Relaxed structures: I4/mmm HfH2(101) on Im-3m W(111)

11 cells of HfH2(101) on 6 of W(111), with [12-1] along [10-1]; the film is strained by +2.7% and −3.6% in the plane and +0.9% along its normal. The learned potential PET-MAD placed the film on the substrate, for up to three pairs of terminations. DFT then relaxed up to 6 Å on each side of the interface, with the rest of the substrate held and the rest of the film rigid, and the same atoms of each slab alone.

The interface (88 H, 44 Hf and 78 W atoms), relaxed in r2SCAN+rVV10:
210
Lattice="-8.9346 0 0 2.2336 -11.6064 0 0 0 35.84" pbc="T T F"
W -4.463 -7.741 6.943
W 0.005 -7.741 6.943
W -6.696 -3.872 6.943
W -2.229 -3.872 6.943
W -8.93 -0.004 6.943
W -4.463 -0.004 6.943
W -4.461 -10.321 7.673
W 0.007 -10.321 7.673
W -6.694 -6.452 7.673
W -2.227 -6.452 7.673
W -4.461 -2.583 7.673
W 0.007 -2.583 7.673
W -6.697 -9.033 8.46
W -2.229 -9.033 8.46
W -4.463 -5.164 8.46
W 0.004 -5.164 8.46
W -6.697 -1.295 8.46
W -2.229 -1.295 8.46
W -4.463 -7.74 9.43
W 0.004 -7.74 9.43
W -6.697 -3.871 9.43
W -2.23 -3.871 9.43
W -8.931 -0.002 9.43
W -4.463 -0.002 9.43
W -4.464 -10.319 10.346
W 0.003 -10.319 10.346
W -6.698 -6.45 10.346
W -2.231 -6.45 10.346
W -4.464 -2.581 10.346
W 0.003 -2.581 10.346
W -6.699 -9.028 11.256
W -2.232 -9.028 11.256
W -4.465 -5.159 11.256
W 0.002 -5.159 11.256
W -6.699 -1.29 11.256
W -2.232 -1.29 11.256
W -4.467 -7.738 12.179
W 0 -7.738 12.179
W -6.701 -3.869 12.179
W -2.234 -3.869 12.179
W -4.467 0 12.179
W 0 0 12.179
W -4.466 -10.316 13.091
W 0.004 -10.312 13.099
W -6.707 -6.448 13.102
W -2.235 -6.45 13.108
W -4.464 -2.588 13.108
W 0.002 -2.584 13.098
W -6.705 -9.022 13.991
W -2.223 -9.025 13.997
W -4.466 -5.165 14.021
W -0.01 -5.155 14.013
W -6.696 -1.296 13.988
W -2.233 -1.298 14.002
W -6.697 -11.604 14.872
W -4.472 -7.731 14.902
W -0.013 -7.731 14.92
W -6.704 -3.864 14.899
W -2.237 -3.874 14.904
W -4.458 -0.004 14.878
W -4.449 -10.327 15.792
W 0.013 -10.335 15.83
W -6.697 -6.444 15.817
W -0.005 -2.546 15.83
W -2.258 -6.458 15.875
W -4.466 -2.608 15.855
W -2.24 -9.069 16.714
W -6.722 -9.01 16.722
W -0.008 -5.14 16.729
W -6.679 -1.278 16.719
W -2.227 -1.308 16.746
W -4.46 -5.149 16.812
W -6.613 -11.425 17.521
W -0.062 -7.794 17.541
W -6.772 -3.84 17.532
W -4.501 -0.077 17.484
W -4.427 -7.829 17.572
W -2.161 -3.874 17.585
Hf -6.544 -6.465 18.743
H 0.358 -6.524 18.918
Hf -0.017 -2.04 18.924
Hf -0.071 -10.845 19.011
H 0.74 -9.007 19.007
H -4.789 -8.87 19.019
H -7.655 -3.535 19.149
H -2.382 -10.867 19.158
H -7.898 -0.09 19.151
H -1.885 -7.557 19.296
H -4.851 -2.298 19.252
H -2.103 -4.36 19.358
Hf -3.222 -6 19.578
H -1.698 -1.067 19.618
Hf -6.335 -9.769 19.802
Hf -3.038 -9.058 19.759
Hf -0.134 -4.768 19.811
Hf -2.987 -2.446 19.847
Hf -5.867 -0.702 19.791
H -5.141 -5.681 19.884
Hf -5.786 -3.822 20.065
Hf -0.18 -7.809 20.299
H -4.444 -10.462 20.5
H -7.095 -8.003 20.538
H -7.183 -5.276 20.502
H -1.01 -3.038 20.548
H -6.989 -2.161 20.537
H 1.326 -11.109 20.554
H -1.183 -9.511 20.557
H -4.034 -7.495 20.611
H -1.325 -6.151 20.636
H -3.905 -4.164 20.604
H -3.95 -0.818 20.564
H -3.196 -5.852 21.83
H 0.043 -1.604 21.815
H -0.561 -11.178 21.917
H -6.373 -10.055 21.88
H -3.309 -9.093 21.876
H -0.195 -4.772 21.892
H -2.952 -2.707 21.9
H -5.877 -0.605 21.887
H -6.156 -6.915 21.966
H -6.074 -3.813 22.037
H -0.326 -8.009 22.208
Hf 1.344 -11.525 22.508
Hf -3.948 -1.038 22.541
Hf -4.51 -10.502 22.566
Hf -1.481 -9.526 22.627
Hf -4.285 -7.352 22.571
Hf -7.235 -5.308 22.554
Hf -4.112 -4.18 22.638
Hf -1.061 -3.046 22.578
Hf -7.037 -2.07 22.556
Hf -7.276 -8.356 22.661
Hf -1.308 -6.244 22.664
H -2.668 -10.99 23.294
H 0.422 -9.883 23.308
H -5.427 -8.848 23.309
H -2.421 -7.807 23.312
H -5.289 -5.679 23.295
H -2.234 -4.566 23.281
H -8.149 -3.582 23.295
H -5.131 -2.519 23.311
H -2.056 -1.413 23.281
H -7.95 -0.367 23.264
H 0.574 -6.745 23.354
H -4.672 -10.66 24.633
H -1.626 -9.605 24.633
H 1.42 -8.55 24.633
H -4.469 -7.495 24.633
H -1.423 -6.44 24.633
H -7.312 -5.385 24.633
H -4.266 -4.33 24.633
H -1.22 -3.274 24.633
H -7.109 -2.219 24.633
H -4.063 -1.164 24.633
H -1.017 -0.109 24.633
Hf -2.785 -11.097 25.316
Hf 0.261 -10.041 25.316
Hf -5.628 -8.986 25.316
Hf -2.582 -7.931 25.316
Hf 0.464 -6.876 25.316
Hf -5.425 -5.821 25.316
Hf -2.379 -4.766 25.316
Hf 0.667 -3.711 25.316
Hf -5.222 -2.656 25.316
Hf -2.176 -1.6 25.316
Hf -8.064 -0.545 25.316
H -0.904 -11.534 26.06
H -6.793 -10.479 26.06
H -3.747 -9.424 26.06
H -0.701 -8.369 26.06
H -6.59 -7.314 26.06
H -3.544 -6.259 26.06
H -0.498 -5.204 26.06
H -6.387 -4.149 26.06
H -3.341 -3.094 26.06
H -0.295 -2.038 26.06
H -6.184 -0.983 26.06
H -2.923 -11.261 27.392
H 0.123 -10.206 27.392
H -5.765 -9.151 27.392
H -2.72 -8.096 27.392
H 0.326 -7.041 27.392
H -5.562 -5.985 27.392
H -2.517 -4.93 27.392
H 0.529 -3.875 27.392
H -5.359 -2.82 27.392
H -2.313 -1.765 27.392
H -8.202 -0.71 27.392
Hf 1.993 -10.658 28.082
Hf -3.895 -9.603 28.082
Hf -0.85 -8.547 28.082
Hf -6.738 -7.492 28.082
Hf -3.692 -6.437 28.082
Hf -0.646 -5.382 28.082
Hf -6.535 -4.327 28.082
Hf -3.489 -3.272 28.082
Hf -0.443 -2.217 28.082
Hf -6.332 -1.162 28.082
Hf -3.286 -0.107 28.082
H -5.032 -11.066 28.91
H -1.986 -10.011 28.91
H 1.06 -8.956 28.91
H -4.829 -7.901 28.91
H -1.783 -6.846 28.91
H -7.671 -5.79 28.91
H -4.625 -4.735 28.91
H -1.58 -3.68 28.91
H -7.468 -2.625 28.91
H -4.422 -1.57 28.91
H -1.377 -0.515 28.91

The strained slab of I4/mmm HfH2(101) alone (88 H and 44 Hf atoms), relaxed in r2SCAN+rVV10:
132
Lattice="-8.9346 0 0 2.2336 -11.6064 0 0 0 23.04" pbc="T T F"
H -5.276 -11.491 6.581
H -2.23 -10.436 6.581
H 0.816 -9.381 6.581
H -5.073 -8.326 6.581
H -2.027 -7.271 6.581
H 1.019 -6.215 6.581
H -4.87 -5.16 6.581
H -1.824 -4.105 6.581
H -7.712 -3.05 6.581
H -4.667 -1.995 6.581
H -1.621 -0.94 6.581
Hf -0.312 -10.829 7.461
Hf -6.2 -9.774 7.461
Hf -3.155 -8.719 7.461
Hf -0.109 -7.664 7.461
Hf -5.997 -6.609 7.461
Hf -2.951 -5.554 7.461
Hf 0.095 -4.499 7.461
Hf -5.794 -3.443 7.461
Hf -2.748 -2.388 7.461
Hf -8.637 -1.333 7.461
Hf -5.591 -0.278 7.461
H 1.558 -11.279 8.093
H -4.331 -10.224 8.093
H -1.285 -9.169 8.093
H -7.173 -8.114 8.093
H -4.127 -7.058 8.093
H -1.081 -6.003 8.093
H -6.97 -4.948 8.093
H -3.924 -3.893 8.094
H -0.878 -2.838 8.094
H -6.767 -1.783 8.093
H -3.721 -0.728 8.093
H -0.466 -11.004 9.431
H -6.355 -9.949 9.431
H -3.309 -8.894 9.431
H -0.263 -7.839 9.43
H -6.152 -6.784 9.431
H -3.106 -5.729 9.431
H -0.06 -4.674 9.431
H -5.949 -3.619 9.431
H -2.903 -2.563 9.431
H 0.143 -1.508 9.431
H -5.746 -0.453 9.431
Hf 1.401 -11.454 10.164
Hf -4.488 -10.399 10.165
Hf -1.442 -9.343 10.164
Hf -7.331 -8.288 10.164
Hf -4.285 -7.233 10.165
Hf -1.239 -6.178 10.165
Hf -7.127 -5.123 10.165
Hf -4.082 -4.068 10.165
Hf -1.036 -3.013 10.165
Hf -6.924 -1.958 10.165
Hf -3.879 -0.902 10.164
H -2.61 -10.84 10.852
H 0.436 -9.784 10.852
H -5.452 -8.729 10.852
H -2.406 -7.674 10.852
H 0.639 -6.619 10.852
H -5.249 -5.564 10.852
H -2.203 -4.509 10.852
H -8.092 -3.454 10.852
H -5.046 -2.399 10.852
H -2 -1.343 10.852
H -7.889 -0.288 10.852
H -4.668 -10.591 12.185
H -1.622 -9.536 12.185
H 1.424 -8.48 12.185
H -4.465 -7.425 12.185
H -1.419 -6.37 12.185
H -7.308 -5.315 12.185
H -4.262 -4.26 12.185
H -1.216 -3.205 12.185
H -7.104 -2.15 12.185
H -4.059 -1.095 12.185
H -1.013 -0.039 12.185
Hf -2.781 -11.027 12.868
Hf 0.265 -9.972 12.868
Hf -5.624 -8.917 12.868
Hf -2.578 -7.862 12.868
Hf 0.468 -6.806 12.868
Hf -5.421 -5.751 12.868
Hf -2.375 -4.696 12.868
Hf 0.671 -3.641 12.868
Hf -5.217 -2.586 12.868
Hf -2.172 -1.531 12.868
Hf -8.06 -0.476 12.868
H -0.9 -11.465 13.612
H -6.789 -10.41 13.612
H -3.743 -9.355 13.612
H -0.697 -8.299 13.612
H -6.586 -7.244 13.612
H -3.54 -6.189 13.612
H -0.494 -5.134 13.612
H -6.383 -4.079 13.612
H -3.337 -3.024 13.612
H -0.291 -1.969 13.612
H -6.179 -0.914 13.612
H -2.918 -11.191 14.944
H 0.127 -10.136 14.944
H -5.761 -9.081 14.944
H -2.715 -8.026 14.944
H 0.33 -6.971 14.944
H -5.558 -5.916 14.944
H -2.512 -4.861 14.944
H 0.533 -3.805 14.944
H -5.355 -2.75 14.944
H -2.309 -1.695 14.944
H -8.198 -0.64 14.944
Hf 1.998 -10.588 15.634
Hf -3.891 -9.533 15.634
Hf -0.845 -8.478 15.634
Hf -6.734 -7.423 15.634
Hf -3.688 -6.368 15.634
Hf -0.642 -5.312 15.634
Hf -6.531 -4.257 15.634
Hf -3.485 -3.202 15.634
Hf -0.439 -2.147 15.634
Hf -6.328 -1.092 15.634
Hf -3.282 -0.037 15.634
H -5.027 -10.996 16.462
H -1.982 -9.941 16.462
H 1.064 -8.886 16.462
H -4.824 -7.831 16.462
H -1.778 -6.776 16.462
H -7.667 -5.721 16.462
H -4.621 -4.666 16.462
H -1.576 -3.611 16.462
H -7.464 -2.555 16.462
H -4.418 -1.5 16.462
H -1.372 -0.445 16.462
